Relaxed structures from a DFT study of O at the asymmetric 70° grain boundary (10 -6 -4 1)/(8 -6 -2 -9) in hcp Ru

They can include metastable forms and reference structures, such as a clean host or a free molecule. Learned potentials proposed many of the starting structures, and made any amorphous part.

A form of the boundary (O8Ru236), relaxed in r2SCAN:
244
Lattice="9.7382 0 0.0032 4.1066 10.3436 0.0059 1.859 -4.7852 32.7671" pbc="T T T"
Ru 10.283 10.176 0.025
Ru 3.915 8.474 0.244
Ru 6.542 8.138 0.271
Ru 9.91 6.444 0.506
Ru 2.801 6.108 0.551
Ru 8.793 4.078 0.825
Ru 6.18 4.41 0.787
Ru 2.44 2.383 1.05
Ru 5.055 2.046 1.099
Ru 8.425 0.348 1.297
Ru 1.31 0.002 1.355
Ru 11.41 8.31 1.639
Ru 8.776 8.668 1.589
Ru 7.666 6.277 1.908
Ru 5.043 6.627 1.867
Ru 11.053 4.599 2.112
Ru 3.937 4.245 2.161
Ru 9.935 2.22 2.415
Ru 7.302 2.558 2.411
Ru 6.185 0.201 2.713
Ru 3.56 0.535 2.672
Ru 3.922 8.825 2.93
Ru 6.528 8.497 2.97
Ru 9.909 6.785 3.215
Ru 12.528 6.472 3.26
Ru 8.805 4.404 3.5
Ru 6.179 4.76 3.512
Ru 2.462 2.737 3.746
Ru 5.073 2.378 3.81
Ru 1.299 0.346 4.005
Ru 8.433 0.675 4.009
Ru 11.377 8.681 4.22
Ru 8.79 8.978 4.182
Ru 5.085 6.949 4.506
Ru 7.653 6.643 4.58
Ru 11.049 4.978 4.832
Ru 3.915 4.66 4.859
Ru 9.981 2.585 5.034
Ru 7.31 2.86 5.13
Ru 3.553 0.878 5.288
Ru 6.163 0.463 5.445
Ru 6.531 8.813 5.62
Ru 13.645 9.168 5.558
Ru 12.498 6.876 5.939
Ru 9.897 7.215 5.868
Ru 8.798 4.868 6.072
Ru 6.189 5.162 6.231
Ru 5.001 2.845 6.401
Ru 8.572 0.979 6.514
Ru 2.365 3.077 6.487
Ru 1.42 0.598 6.753
O 9.981 9.063 6.763
O 3.375 -0.239 6.958
Ru 3.733 5.075 7.337
O 12.788 8.491 7.324
Ru 10.856 5.211 7.548
O 6.189 7.933 7.461
Ru 9.802 2.757 7.611
Ru 7.897 6.883 7.581
Ru 7.241 -0.554 8.034
Ru 6.847 2.053 7.996
Ru 7.985 4.453 8.341
Ru 4.713 -0.9 8.464
Ru 4.262 1.765 8.535
Ru 5.198 6.69 8.722
Ru 5.495 4.06 8.797
Ru 2.062 -1.179 9.088
Ru 1.637 1.418 9.126
Ru 2.741 3.742 9.27
Ru 12.222 6.368 9.301
Ru 8.834 1.049 9.471
Ru 13.269 8.723 9.453
Ru 9.541 6.02 9.733
Ru 9.929 3.432 9.97
Ru 6.138 0.633 10.066
Ru 10.633 8.384 10.13
Ru 7.307 2.975 10.414
Ru 6.898 5.631 10.378
Ru 8.066 8.026 10.542
Ru 3.545 0.263 10.612
Ru 4.659 2.644 10.916
Ru 4.299 5.296 10.854
Ru 10.644 -0.074 11.124
Ru 5.41 7.665 11.151
Ru 11.447 4.95 11.388
Ru 11.806 2.316 11.529
Ru 8.058 -0.454 11.646
Ru 12.563 7.315 11.708
Ru 9.163 1.931 11.985
Ru 8.789 4.587 11.961
Ru 5.411 -0.828 12.212
Ru 9.912 6.916 12.234
Ru 6.543 1.547 12.532
Ru 6.179 4.183 12.474
Ru 2.806 -1.196 12.727
Ru 7.297 6.559 12.796
Ru 3.562 3.809 13.027
Ru 3.932 1.176 13.069
Ru 9.927 -1.543 13.288
Ru 4.671 6.193 13.315
Ru 11.042 0.808 13.589
Ru 10.66 3.444 13.566
Ru 7.302 -1.915 13.807
Ru 11.787 5.821 13.861
Ru 8.424 0.446 14.126
Ru 8.045 3.074 14.085
Ru 9.168 5.453 14.4
Ru 8.787 8.057 14.353
Ru 5.424 2.706 14.632
Ru 5.802 0.082 14.665
Ru 6.542 5.082 14.932
Ru 6.165 7.69 14.883
Ru 3.177 -0.282 15.202
Ru 2.801 2.341 15.158
Ru 13.283 7.319 15.419
Ru 3.924 4.712 15.469
Ru 10.296 -0.648 15.738
Ru 9.917 1.97 15.694
Ru 11.038 4.342 16.007
Ru 10.663 6.96 15.956
Ru 7.298 1.599 16.23
Ru 7.675 -1.014 16.273
Ru 8.416 3.974 16.539
Ru 8.04 6.587 16.496
Ru 5.052 -1.387 16.812
Ru 4.676 1.231 16.762
Ru 5.418 6.221 17.03
Ru 5.797 3.603 17.075
Ru 2.431 -1.746 17.35
Ru 11.79 0.861 17.3
Ru 12.914 3.232 17.61
Ru 12.537 5.855 17.567
Ru 9.173 0.49 17.837
Ru 9.549 -2.117 17.886
Ru 10.29 2.867 18.137
Ru 9.913 5.491 18.104
Ru 6.928 -2.484 18.415
Ru 6.547 0.12 18.368
Ru 7.291 5.127 18.642
Ru 7.67 2.499 18.684
Ru 3.928 -0.249 18.908
Ru 8.413 7.488 18.962
Ru 5.055 2.129 19.203
Ru 4.672 4.765 19.18
Ru 11.043 -0.62 19.453
Ru 5.787 7.116 19.48
Ru 12.152 1.764 19.741
Ru 11.783 4.396 19.7
Ru 8.418 -0.986 19.973
Ru 12.908 6.769 20.041
Ru 9.171 4.026 20.236
Ru 9.536 1.39 20.294
Ru 5.803 -1.344 20.535
Ru 10.304 6.401 20.557
Ru 6.926 0.986 20.808
Ru 6.551 3.641 20.784
Ru 3.152 -1.742 21.061
Ru 7.657 6.027 21.123
Ru 3.908 3.257 21.24
Ru 4.268 0.623 21.381
Ru 10.305 -2.092 21.617
Ru 5.071 5.647 21.644
Ru 11.416 0.277 21.915
Ru 11.055 2.929 21.852
Ru 7.649 -2.453 22.227
Ru 12.169 5.31 22.157
Ru 8.817 -0.058 22.39
Ru 8.408 2.598 22.354
Ru 5.082 -2.812 22.638
Ru 9.577 4.94 22.703
Ru 5.786 2.141 22.799
Ru 6.173 -0.447 23.036
Ru 2.446 -3.15 23.316
Ru 6.88 4.524 23.298
Ru 3.492 -0.795 23.468
Ru 12.974 1.831 23.499
Ru 14.078 4.154 23.643
Ru 13.652 6.752 23.68
Ru 10.516 -1.117 24.046
Ru 10.219 1.513 23.972
Ru 11.453 3.808 24.233
Ru 11.002 6.473 24.305
Ru 7.729 1.12 24.428
Ru 8.474 6.127 24.735
Ru 8.868 3.52 24.773
Ru 7.818 -1.31 25.187
Ru 4.859 0.362 25.22
Ru 5.913 2.816 25.157
O 9.526 -2.36 25.307
O 2.927 -2.918 25.444
Ru 11.982 0.498 25.431
O 12.34 5.812 25.811
O 5.733 -3.49 26.006
Ru 14.295 4.975 26.015
Ru 13.349 2.496 26.282
Ru 7.142 4.594 26.254
Ru 10.714 2.728 26.367
Ru 9.526 0.411 26.537
Ru 6.917 0.704 26.696
Ru 3.216 -1.303 26.83
Ru 5.818 -1.642 26.9
Ru 9.184 -3.24 27.149
Ru 2.069 -3.595 27.211
Ru 9.551 5.11 27.324
Ru 12.161 4.695 27.481
Ru 8.404 2.713 27.638
Ru 5.734 2.988 27.734
Ru 4.665 0.595 27.936
Ru 11.799 0.913 27.91
Ru 8.061 -1.07 28.189
Ru 10.629 -1.376 28.263
Ru 4.338 -3.108 28.549
Ru 6.925 -3.405 28.586
Ru 7.281 4.898 28.76
Ru 14.415 5.227 28.764
Ru 13.252 2.836 29.023
Ru 10.642 3.195 28.958
Ru 9.535 0.813 29.256
Ru 6.91 1.169 29.269
Ru 3.187 -0.899 29.508
Ru 5.805 -1.212 29.554
Ru 11.792 -3.252 29.839
Ru 9.187 -2.925 29.798
Ru 12.155 5.038 30.096
Ru 9.53 5.372 30.055
Ru 8.412 3.015 30.357
Ru 5.78 3.353 30.354
Ru 11.778 1.328 30.608
Ru 4.662 0.974 30.657
Ru 10.672 -1.054 30.902
Ru 8.049 -0.704 30.861
Ru 4.304 -2.737 31.129
Ru 6.938 -3.095 31.18
Ru 14.405 5.571 31.414
Ru 7.29 5.225 31.471
Ru 13.275 3.19 31.719
Ru 10.659 3.527 31.669
Ru 6.922 1.495 31.943
Ru 9.535 1.163 31.982
Ru 12.913 -0.535 32.217
Ru 5.804 -0.872 32.263
Ru 11.799 -2.902 32.525
Ru 9.173 -2.565 32.498
Ru 5.432 -4.604 32.744

A form of the boundary (O8Ru236), relaxed in r2SCAN:
244
Lattice="9.7382 0 0.0023 4.1066 10.3436 0.0039 1.8456 -4.8138 32.7776" pbc="T T T"
Ru 10.282 10.175 0.028
Ru 3.916 8.475 0.245
Ru 6.541 8.137 0.273
Ru 9.909 6.444 0.506
Ru 2.8 6.109 0.55
Ru 8.793 4.076 0.827
Ru 6.181 4.41 0.788
Ru 2.44 2.383 1.05
Ru 5.056 2.047 1.097
Ru 8.425 0.348 1.299
Ru 1.309 0.003 1.354
Ru 11.409 8.31 1.64
Ru 8.777 8.665 1.593
Ru 7.666 6.277 1.908
Ru 5.042 6.626 1.864
Ru 11.053 4.597 2.114
Ru 3.936 4.245 2.16
Ru 9.937 2.219 2.417
Ru 7.301 2.557 2.413
Ru 6.183 0.202 2.714
Ru 3.559 0.535 2.662
Ru 3.924 8.827 2.933
Ru 6.53 8.499 2.959
Ru 9.908 6.786 3.211
Ru 12.526 6.474 3.261
Ru 8.806 4.402 3.501
Ru 6.179 4.758 3.508
Ru 2.466 2.739 3.749
Ru 5.074 2.376 3.802
Ru 1.311 0.343 4.021
Ru 8.438 0.676 4.01
Ru 11.375 8.682 4.221
Ru 8.774 8.986 4.197
Ru 5.091 6.955 4.503
Ru 7.657 6.636 4.577
Ru 11.046 4.979 4.832
Ru 3.916 4.679 4.857
Ru 9.976 2.588 5.035
Ru 7.31 2.86 5.127
Ru 3.557 0.863 5.286
Ru 6.171 0.465 5.438
Ru 6.508 8.776 5.616
Ru 13.648 9.177 5.566
Ru 12.489 6.876 5.934
Ru 9.885 7.224 5.873
Ru 8.795 4.87 6.076
Ru 6.18 5.16 6.234
Ru 4.996 2.854 6.388
Ru 8.572 0.979 6.516
Ru 2.351 3.083 6.48
Ru 1.461 0.583 6.758
O 9.964 9.077 6.77
O 3.509 0.185 7.187
Ru 3.728 5.08 7.343
O 12.79 8.48 7.328
Ru 10.855 5.207 7.549
O 6.206 7.965 7.453
Ru 9.789 2.752 7.616
Ru 7.897 6.891 7.602
Ru 7.246 -0.569 8.041
Ru 6.831 2.03 7.995
Ru 7.973 4.44 8.338
Ru 4.731 -0.921 8.518
Ru 4.227 1.714 8.482
Ru 5.212 6.684 8.714
Ru 5.479 4.027 8.796
Ru 2.048 -1.173 9.084
Ru 1.613 1.417 9.143
Ru 2.742 3.728 9.272
Ru 12.209 6.353 9.311
Ru 8.819 1.034 9.478
Ru 13.265 8.7 9.454
Ru 9.533 6.001 9.734
Ru 9.919 3.42 9.976
Ru 6.144 0.62 10.079
Ru 10.628 8.364 10.136
Ru 7.295 2.957 10.417
Ru 6.885 5.61 10.38
Ru 8.054 8.003 10.548
Ru 3.534 0.242 10.624
Ru 4.292 5.278 10.849
Ru 4.652 2.626 10.922
Ru 10.634 -0.09 11.134
Ru 5.405 7.646 11.154
Ru 11.439 4.934 11.395
Ru 11.803 2.302 11.537
Ru 8.049 -0.471 11.65
Ru 12.558 7.298 11.717
Ru 9.154 1.917 11.99
Ru 8.778 4.569 11.966
Ru 5.402 -0.845 12.219
Ru 9.904 6.898 12.238
Ru 6.535 1.53 12.537
Ru 6.168 4.164 12.477
Ru 2.797 -1.214 12.731
Ru 7.288 6.539 12.802
Ru 3.554 3.797 13.032
Ru 3.922 1.158 13.073
Ru 9.92 -1.561 13.292
Ru 4.665 6.178 13.318
Ru 11.034 0.792 13.595
Ru 10.652 3.427 13.571
Ru 7.294 -1.932 13.812
Ru 11.778 5.803 13.865
Ru 8.416 0.43 14.131
Ru 8.035 3.058 14.089
Ru 9.16 5.436 14.406
Ru 8.779 8.04 14.359
Ru 5.416 2.69 14.638
Ru 5.794 0.064 14.67
Ru 6.533 5.066 14.936
Ru 6.157 7.673 14.888
Ru 3.168 -0.299 15.207
Ru 2.793 2.325 15.163
Ru 13.276 7.301 15.424
Ru 3.916 4.695 15.474
Ru 10.287 -0.664 15.744
Ru 9.908 1.952 15.697
Ru 11.029 4.325 16.012
Ru 10.654 6.942 15.962
Ru 7.289 1.583 16.234
Ru 7.667 -1.031 16.277
Ru 8.409 3.956 16.544
Ru 8.031 6.57 16.501
Ru 5.044 -1.403 16.817
Ru 4.669 1.214 16.767
Ru 5.411 6.203 17.035
Ru 5.79 3.587 17.082
Ru 11.782 0.844 17.304
Ru 2.421 -1.762 17.355
Ru 12.905 3.214 17.615
Ru 12.53 5.838 17.572
Ru 9.165 0.473 17.843
Ru 9.541 -2.134 17.89
Ru 10.282 2.849 18.141
Ru 9.904 5.475 18.108
Ru 6.919 -2.501 18.42
Ru 6.538 0.103 18.373
Ru 7.282 5.109 18.648
Ru 7.663 2.481 18.689
Ru 3.92 -0.264 18.913
Ru 8.404 7.471 18.967
Ru 5.046 2.112 19.208
Ru 4.664 4.747 19.184
Ru 11.033 -0.639 19.461
Ru 5.778 7.1 19.486
Ru 12.144 1.742 19.746
Ru 11.776 4.381 19.705
Ru 8.41 -1 19.977
Ru 12.901 6.753 20.047
Ru 9.163 4.009 20.242
Ru 9.53 1.375 20.302
Ru 5.794 -1.359 20.54
Ru 10.296 6.384 20.56
Ru 6.92 0.97 20.813
Ru 6.544 3.622 20.788
Ru 3.14 -1.759 21.062
Ru 7.649 6.01 21.129
Ru 3.895 3.237 21.242
Ru 4.259 0.605 21.384
Ru 10.293 -2.107 21.625
Ru 5.064 5.629 21.644
Ru 11.406 0.261 21.929
Ru 11.046 2.913 21.857
Ru 7.644 -2.464 22.23
Ru 12.164 5.297 22.155
Ru 8.813 -0.071 22.399
Ru 8.403 2.582 22.362
Ru 5.07 -2.825 22.642
Ru 9.554 4.919 22.7
Ru 5.779 2.119 22.802
Ru 6.165 -0.462 23.044
Ru 2.433 -3.161 23.324
Ru 6.879 4.505 23.3
Ru 3.489 -0.814 23.468
Ru 12.956 1.811 23.507
Ru 4.347 4.122 23.633
Ru 13.65 6.712 23.695
Ru 10.219 1.512 23.982
Ru 10.486 -1.145 24.065
Ru 11.471 3.825 24.297
Ru 10.967 6.46 24.261
Ru 7.725 1.099 24.441
Ru 8.452 6.108 24.737
Ru 8.867 3.509 24.783
Ru 7.801 -1.352 25.176
Ru 4.843 0.332 25.229
Ru 5.909 2.787 25.162
O 9.492 -2.426 25.326
Ru 11.97 0.459 25.435
O 2.908 -2.941 25.45
O 12.189 5.354 25.592
O 5.734 -3.538 26.008
Ru 14.237 4.956 26.021
Ru 13.347 2.456 26.298
Ru 7.126 4.56 26.262
Ru 10.702 2.685 26.391
Ru 9.518 0.379 26.544
Ru 6.903 0.669 26.703
Ru 3.209 -1.337 26.844
Ru 5.813 -1.685 26.906
Ru 2.05 -3.638 27.212
Ru 9.19 -3.237 27.163
Ru 9.527 5.074 27.341
Ru 12.141 4.676 27.493
Ru 8.388 2.679 27.652
Ru 5.722 2.951 27.743
Ru 4.652 0.56 27.946
Ru 11.782 0.86 27.921
Ru 8.041 -1.097 28.202
Ru 10.607 -1.416 28.276
Ru 6.924 -3.447 28.582
Ru 4.323 -3.143 28.558
Ru 7.26 4.863 28.769
Ru 14.387 5.196 28.758
Ru 13.232 2.8 29.03
Ru 10.623 3.163 28.976
Ru 9.519 0.781 29.27
Ru 6.892 1.137 29.278
Ru 3.172 -0.935 29.517
Ru 5.79 -1.247 29.567
Ru 11.774 -3.289 29.846
Ru 9.168 -2.96 29.819
Ru 12.139 5.004 30.117
Ru 9.515 5.337 30.064
Ru 8.397 2.982 30.365
Ru 5.761 3.32 30.362
Ru 11.762 1.294 30.618
Ru 4.645 0.942 30.664
Ru 10.656 -1.087 30.915
Ru 8.032 -0.738 30.87
Ru 4.289 -2.771 31.139
Ru 6.921 -3.126 31.185
Ru 14.389 5.536 31.425
Ru 7.273 5.191 31.48
Ru 13.258 3.156 31.729
Ru 10.642 3.492 31.681
Ru 9.517 1.129 31.99
Ru 6.905 1.463 31.951
Ru 12.898 -0.57 32.228
Ru 5.789 -0.905 32.272
Ru 11.782 -2.936 32.534
Ru 9.157 -2.598 32.506
Ru 5.416 -4.636 32.751

A form of the boundary (O8Ru236), relaxed in r2SCAN:
244
Lattice="9.7382 0 0.0061 4.1066 10.3436 0.0095 1.8965 -4.314 32.7931" pbc="T T T"
Ru 10.284 10.18 0.026
Ru 3.917 8.48 0.236
Ru 6.537 8.137 0.275
Ru 9.915 6.443 0.51
Ru 2.801 6.11 0.556
Ru 8.794 4.077 0.821
Ru 6.174 4.415 0.782
Ru 5.059 2.04 1.09
Ru 2.436 2.378 1.052
Ru 8.425 0.344 1.309
Ru 1.314 0 1.359
Ru 11.409 8.314 1.622
Ru 8.784 8.658 1.569
Ru 7.671 6.283 1.903
Ru 5.042 6.63 1.876
Ru 11.045 4.597 2.113
Ru 3.927 4.255 2.161
Ru 9.928 2.218 2.418
Ru 7.307 2.554 2.406
Ru 6.189 0.185 2.716
Ru 3.557 0.534 2.667
Ru 3.916 8.825 2.938
Ru 6.543 8.494 2.979
Ru 9.913 6.806 3.207
Ru 12.525 6.465 3.253
Ru 8.809 4.408 3.487
Ru 6.185 4.77 3.488
Ru 2.438 2.734 3.749
Ru 5.064 2.416 3.781
Ru 1.321 0.345 4.042
Ru 8.457 0.686 3.995
Ru 11.391 8.688 4.291
Ru 8.794 9.014 4.273
Ru 5.042 6.949 4.532
Ru 7.64 6.646 4.575
Ru 3.944 4.599 4.835
Ru 11.044 4.918 4.818
Ru 9.953 2.545 5.088
Ru 7.314 2.9 5.119
Ru 3.592 0.86 5.26
Ru 6.191 0.571 5.368
Ru 6.549 8.857 5.584
Ru 13.635 9.123 5.579
Ru 12.429 6.835 5.923
Ru 9.878 7.176 5.853
Ru 8.784 4.859 6.07
Ru 6.177 5.172 6.208
Ru 5.027 2.798 6.389
Ru 2.377 3.105 6.507
Ru 8.525 0.881 6.613
Ru 1.506 0.661 6.752
Ru 8.82 9.429 6.889
Ru 11.359 8.942 6.961
Ru 3.736 5.179 7.312
Ru 7.8 6.978 7.426
O 6.176 8.153 7.489
O 9.07 -0.822 7.643
Ru 9.666 2.827 7.617
Ru 10.827 5.251 7.577
O 3.296 0.166 7.84
Ru 6.99 2.359 7.985
Ru 8.001 4.672 8.386
O 6.049 -0.667 8.487
Ru 4.177 1.963 8.57
Ru 5.187 6.909 8.715
Ru 5.495 4.303 8.829
Ru 2.128 -0.92 9.109
Ru 11.379 1.71 9.125
Ru 12.263 6.621 9.182
Ru 2.773 3.991 9.308
Ru 8.818 1.3 9.537
Ru 13.369 9.014 9.608
Ru 9.549 6.26 9.751
Ru 6.154 0.874 9.959
Ru 9.954 3.649 9.956
Ru 10.677 8.625 10.129
Ru 7.312 3.183 10.427
Ru 6.904 5.854 10.381
Ru 8.059 8.245 10.65
Ru 3.602 0.519 10.695
Ru 4.698 2.859 10.93
Ru 4.311 5.524 10.857
Ru 10.704 0.179 11.173
Ru 5.429 7.901 11.159
Ru 11.453 5.192 11.387
Ru 11.829 2.56 11.549
Ru 8.079 -0.216 11.677
Ru 12.557 7.553 11.676
Ru 9.185 2.167 12.022
Ru 8.821 4.823 11.951
Ru 5.434 -0.586 12.221
Ru 9.952 7.173 12.222
Ru 6.562 1.789 12.533
Ru 6.198 4.436 12.494
Ru 2.815 -0.952 12.762
Ru 7.327 6.805 12.782
Ru 3.588 4.049 13.039
Ru 3.957 1.413 13.093
Ru 9.936 -1.306 13.298
Ru 4.693 6.423 13.335
Ru 11.064 1.053 13.613
Ru 10.685 3.693 13.581
Ru 7.332 -1.671 13.821
Ru 11.811 6.059 13.873
Ru 8.447 0.692 14.144
Ru 8.062 3.312 14.097
Ru 9.187 5.688 14.414
Ru 8.82 8.298 14.36
Ru 5.449 2.933 14.634
Ru 5.826 0.316 14.681
Ru 6.563 5.326 14.943
Ru 6.192 7.928 14.901
Ru 3.202 -0.05 15.22
Ru 2.825 2.586 15.174
Ru 13.306 7.561 15.434
Ru 3.95 4.954 15.476
Ru 9.943 2.213 15.711
Ru 10.32 -0.412 15.753
Ru 11.06 4.584 16.014
Ru 10.685 7.197 15.968
Ru 7.321 1.836 16.243
Ru 7.701 -0.774 16.291
Ru 8.04 6.804 16.518
Ru 8.42 4.194 16.565
Ru 5.056 -1.167 16.841
Ru 4.681 1.445 16.795
Ru 5.798 3.817 17.098
Ru 5.421 6.441 17.056
Ru 11.791 1.075 17.333
Ru 2.435 -1.531 17.375
Ru 12.916 3.444 17.634
Ru 12.539 6.079 17.589
Ru 9.55 -1.899 17.908
Ru 9.179 0.704 17.866
Ru 9.915 5.713 18.128
Ru 10.293 3.096 18.175
Ru 6.921 -2.268 18.449
Ru 6.554 0.342 18.395
Ru 7.679 2.718 18.712
Ru 7.294 5.338 18.664
Ru 3.93 -0.03 18.936
Ru 8.409 7.701 18.988
Ru 5.056 2.337 19.228
Ru 4.678 4.976 19.196
Ru 11.048 -0.394 19.474
Ru 5.805 7.335 19.51
Ru 11.785 4.617 19.715
Ru 12.154 1.98 19.769
Ru 8.414 -0.776 20.027
Ru 12.927 6.982 20.046
Ru 9.543 1.594 20.315
Ru 9.179 4.24 20.276
Ru 5.789 -1.144 20.587
Ru 10.307 6.616 20.587
Ru 6.556 3.863 20.787
Ru 6.92 1.207 20.858
Ru 3.184 -1.523 21.133
Ru 7.662 6.245 21.132
Ru 3.912 3.47 21.26
Ru 4.289 0.837 21.422
Ru 10.313 -1.872 21.65
Ru 5.037 5.851 21.636
Ru 11.043 3.171 21.878
Ru 11.43 0.506 21.951
Ru 12.139 5.51 22.113
Ru 7.682 -2.215 22.159
Ru 8.837 0.175 22.428
Ru 8.429 2.846 22.382
Ru 5.064 -2.596 22.68
Ru 9.587 5.156 22.849
Ru 5.787 2.381 22.853
Ru 6.193 -0.23 23.058
Ru 2.373 -2.984 23.201
Ru 6.924 4.73 23.272
Ru 12.968 2.039 23.5
Ru 3.478 -0.592 23.627
Ru 4.363 4.32 23.683
Ru 13.613 6.95 23.7
Ru 10.246 1.726 23.98
Ru 10.554 -0.879 24.094
Ru 11.564 4.066 24.239
O 9.692 6.697 24.322
Ru 7.74 1.357 24.423
Ru 8.751 3.67 24.823
O 12.446 5.863 24.969
Ru 4.914 0.779 25.231
Ru 6.075 3.203 25.192
O 6.672 6.851 25.166
O 9.566 -2.124 25.32
Ru 7.941 -0.949 25.383
Ru 12.005 0.851 25.496
Ru 4.383 -2.913 25.847
Ru 6.921 -3.4 25.92
Ru 14.235 5.369 26.056
Ru 7.217 5.149 26.196
Ru 13.365 2.924 26.301
Ru 10.714 3.232 26.42
Ru 9.565 0.858 26.6
Ru 6.957 1.171 26.738
Ru 3.312 -0.805 26.886
Ru 5.863 -1.147 26.956
Ru 2.106 -3.094 27.23
Ru 9.192 -2.827 27.225
Ru 9.551 5.459 27.441
Ru 12.15 5.17 27.548
Ru 8.428 3.129 27.689
Ru 5.789 3.485 27.721
Ru 4.698 1.112 27.991
Ru 11.798 1.43 27.974
Ru 8.101 -0.616 28.234
Ru 10.699 -0.92 28.277
Ru 6.947 -2.984 28.536
Ru 4.35 -2.658 28.517
Ru 7.284 5.343 28.814
Ru 14.421 5.685 28.767
Ru 10.677 3.614 29.028
Ru 13.303 3.295 29.06
Ru 9.556 1.26 29.321
Ru 6.932 1.622 29.322
Ru 5.828 -0.776 29.601
Ru 3.217 -0.435 29.556
Ru 9.199 -2.464 29.829
Ru 11.825 -2.795 29.871
Ru 12.185 5.496 30.141
Ru 9.552 5.844 30.093
Ru 8.434 3.476 30.402
Ru 5.814 3.811 30.391
Ru 11.814 1.775 30.647
Ru 4.697 1.432 30.695
Ru 10.699 -0.601 30.933
Ru 8.07 -0.253 30.906
Ru 6.957 -2.628 31.239
Ru 4.333 -2.285 31.187
Ru 14.428 6.029 31.449
Ru 7.317 5.685 31.499
Ru 10.682 3.99 31.718
Ru 13.305 3.651 31.757
Ru 9.568 1.615 32.027
Ru 6.947 1.953 31.988
Ru 5.826 -0.414 32.299
Ru 12.94 -0.08 32.253
Ru 9.204 -2.107 32.533
Ru 11.824 -2.45 32.572
Ru 5.457 -4.15 32.783
